Relaxed surfaces of In7GaP8 (F-43m)

Miller indices refer to the conventional cell with roughly a = 11.8 Å. A slab's termination, or an adsorbate's site, needn't be the most stable one. Unless it was free, the lattice is the bulk crystal's, which may come from another functional.

A (110) slab (3 Ga, 21 In and 24 P atoms), relaxed in r2SCAN+rVV10:
48
Lattice="8.2457 0 0 0 11.6611 0 0 0 26.7152" pbc="T T F"
P 0 1.298 6.853
P 4.123 1.136 7.135
In 2.062 2.394 7.61
In 6.183 2.394 7.61
P 2.177 10.195 8.992
P 6.069 10.195 8.992
P 2.06 4.466 9.123
P 6.185 4.466 9.123
In 0 11.524 9.064
Ga 4.123 11.551 9.208
In 0 5.727 9.724
In 4.123 5.749 9.663
P 0 1.508 11.168
P 4.123 1.482 11.156
In 2.049 9.04 11.186
In 6.197 9.04 11.186
In 2.059 2.957 11.338
In 6.187 2.957 11.338
P 4.123 7.52 11.354
P 0 7.457 11.478
In 0 0.184 13.358
In 4.123 0.173 13.358
P 1.965 4.562 13.358
P 6.281 4.562 13.358
Ga 0 5.974 13.358
In 4.123 5.965 13.358
P 2.057 10.356 13.358
P 6.188 10.356 13.358
P 0 7.457 15.237
In 2.059 2.957 15.377
In 6.187 2.957 15.377
P 4.123 7.52 15.361
P 0 1.508 15.547
In 2.049 9.04 15.529
In 6.197 9.04 15.529
P 4.123 1.482 15.56
In 0 5.727 16.991
In 4.123 5.749 17.052
Ga 4.123 11.551 17.507
P 2.06 4.466 17.592
P 6.185 4.466 17.592
P 2.177 10.195 17.724
P 6.069 10.195 17.724
In 0 11.524 17.651
In 2.062 2.394 19.105
In 6.183 2.394 19.105
P 4.123 1.136 19.581
P 0 1.298 19.862

A (331) slab (4 Ga, 28 In and 32 P atoms), relaxed in r2SCAN+rVV10 with the first 27 atoms held:
64
Lattice="8.2457 0 0 4.1228 17.971 0 0 0 24.1408" pbc="T T F"
P 4.123 14.105 10.108
P 2.062 5.203 10.181
P 6.184 5.203 10.181
P 8.246 14.187 10.181
Ga 4.123 0.946 11.184
In 8.246 0.941 11.185
In 6.188 9.931 11.181
In 10.304 9.931 11.181
P 4.123 8.512 11.518
P 6.274 17.56 11.504
P 10.217 17.56 11.504
P 8.246 8.471 11.62
In 2.065 4.257 12.525
In 6.181 4.257 12.525
In 4.123 13.246 12.52
In 8.246 13.242 12.522
P 4.123 2.755 12.783
P 8.246 2.837 12.857
P 6.185 11.823 12.856
P 10.306 11.823 12.856
In 4.123 7.562 13.86
Ga 8.246 7.567 13.859
In 6.181 16.551 13.856
In 10.31 16.551 13.856
P 1.972 6.21 14.179
P 6.274 6.21 14.179
P 8.246 15.133 14.193
P 4.123 7.219 7.222
P 6.192 16.138 7.215
P 10.299 16.138 7.215
P 8.246 7.342 7.285
In 4.123 17.473 7.497
In 8.246 17.49 7.538
In 2.109 8.628 7.559
In 6.137 8.628 7.559
P 8.246 1.78 8.596
P 6.077 10.911 8.656
P 10.414 10.911 8.656
P 4.123 1.704 8.826
In 8.246 12.194 8.766
In 2.069 3.122 8.903
In 6.177 3.122 8.903
Ga 4.123 12.132 8.972
In 4.123 6.657 9.767
In 8.246 6.679 9.804
In 6.187 15.641 9.782
In 10.304 15.641 9.782
P 4.123 15.098 14.177
In 4.123 1.662 15.29
In 8.246 1.676 15.335
In 6.166 10.611 15.276
In 10.326 10.611 15.276
P 8.246 9.178 15.538
P 2.059 0.269 15.689
P 6.187 0.269 15.689
P 4.123 9.217 15.712
Ga 4.123 13.558 16.002
In 2.027 4.64 16.181
In 6.219 4.64 16.181
In 8.246 13.547 16.176
P 6.039 12.627 16.916
P 10.453 12.627 16.916
P 4.123 3.612 16.996
P 8.246 3.576 17.109
